Relaxed crystal structures

LiGaSiO4 (Imma), relaxed in r2SCAN:
{"group": "Imma", "cell": {"a": 5.475, "b": 5.784, "c": 8.064}, "sites": [["Li", "4e", 0, 0.25, 0.6191], ["Ga", "4a", 0, 0, 0], ["Si", "4c", 0.25, 0.25, 0.25], ["O", "8h", 0, 0.0403, 0.2473], ["O", "8i", 0.2372, 0.25, 0.0295]]}

MgGaBO4 (Imma), relaxed in r2SCAN:
{"group": "Imma", "cell": {"a": 5.528, "b": 5.408, "c": 7.739}, "sites": [["B", "4e", 0, 0.25, 0.6113], ["Mg", "4a", 0, 0, 0], ["Ga", "4c", 0.25, 0.25, 0.25], ["O", "8h", 0, -0.0114, 0.2592], ["O", "8i", 0.2743, 0.25, -0.0094]]}

MgGaCrO4 (Imma), relaxed in r2SCAN:
{"group": "Imma", "cell": {"a": 5.868, "b": 5.898, "c": 8.385}, "sites": [["Mg", "4e", 0, 0.25, 0.625], ["Ga", "4a", 0, 0, 0], ["Cr", "4c", 0.25, 0.25, 0.25], ["O", "8h", 0, 0.0205, 0.2372], ["O", "8i", 0.2279, 0.25, 0.012]]}

CaGaAlO4 (Imma), relaxed in r2SCAN:
{"group": "Imma", "cell": {"a": 5.966, "b": 6.129, "c": 8.593}, "sites": [["Ca", "4e", 0, 0.25, 0.6287], ["Ga", "4a", 0, 0, 0], ["Al", "4c", 0.25, 0.25, 0.25], ["O", "8h", 0, 0.0443, 0.2347], ["O", "8i", 0.2173, 0.25, 0.0244]]}
